Relaxed point defects in GeSiS4 (I-4)

Each is one defect in a periodic cell, named by the atoms that it adds and removes. Nearby atoms may have rearranged, and its site needn't be the most stable one. Unless it was free, the lattice is the bulk crystal's, which may come from another functional.

One interstitial Mg atom (Ge13MgS52Si13), relaxed in r2SCAN with the lattice free:
79
Lattice="-0.016 0.0089 8.7954 -14.1967 -2.6948 -13.1694 2.9742 -14.1633 13.1726" pbc="T T T"
S -12.741 -4.259 -9.897
S -12.541 -7.017 -7.678
S -9.995 -4.118 -7.673
Si -11.228 -2.744 -6.602
S -12.64 -3.988 -5.595
S -12.713 -9.601 -5.517
S -9.969 -7.137 -5.517
Ge -14.073 -2.67 -4.495
Ge -8.413 -2.719 -4.38
S -12.877 -6.853 -3.253
S -9.69 -4.177 -3.274
S -9.742 -9.869 -3.25
Si -8.467 -5.563 -2.206
S -7.081 -4.318 -1.159
S -9.849 -12.474 -1.14
S -9.842 -6.802 -1.149
S -4.072 -1.097 -0.966
Ge -5.641 -5.59 -0.023
Ge -11.297 -5.547 -0.006
Ge -11.321 -11.286 0.068
S -9.76 -15.337 0.819
S -1.126 -1.457 1.039
S -6.924 -7.001 1.128
S -4.38 -4.094 1.083
S -10.085 -9.786 1.194
S -6.857 -1.299 1.188
Si -5.641 -2.756 2.139
Si -11.035 -14.25 2.154
Si -11.335 -8.385 2.203
Si -5.699 -8.377 2.211
Si 0.1 -2.792 2.18
S -9.738 -12.88 3.187
S -4.304 -7.13 3.236
S -1.288 -4.052 3.234
S -7.071 -9.621 3.26
S -6.948 -3.97 3.285
S -4.236 -1.609 3.333
Ge -2.84 -8.418 4.334
Ge -8.296 -14.045 4.398
Ge -8.528 -8.386 4.41
Ge -2.713 -2.866 4.454
S -4.142 -9.925 5.342
S -1.582 -6.971 5.49
S -7.25 -6.926 5.524
S -9.497 -15.519 5.562
S -7.162 -12.517 5.573
S -4.044 -4.254 5.554
S -1.55 -1.341 5.563
Si -8.494 -11.209 6.614
Si -2.801 -5.641 6.612
Si -2.91 -11.018 6.68
S -6.868 -15.658 7.614
S -4.209 -12.414 7.637
S -7.166 -9.964 7.735
S -4.185 -6.861 7.686
S -1.427 -4.388 7.657
S -1.898 -9.654 7.878
Ge 0.06 -10.858 8.281
Ge -5.672 -11.214 8.823
Ge 0.056 -5.625 8.794
S -1.014 -12.843 9.701
S -4.204 -15.404 9.93
S 1.254 -9.727 9.875
S -6.806 -12.748 9.982
S -4.462 -9.749 9.988
S -1.193 -7.003 10.011
Si 0.168 -14.065 10.921
Si -5.473 -14.061 11.006
Si 0.05 -8.439 11.004
S 1.621 -12.878 11.943
S -4.088 -12.778 12.035
S -1.394 -9.667 12.006
S -6.777 -15.296 12.146
S 1.372 -7.285 12.232
Ge -2.642 -14.01 13.192
S -1.522 -12.426 14.443
S 1.763 -10.154 14.417
Mg -0.072 -13.517 16.246
S 2.24 -12.933 16.549
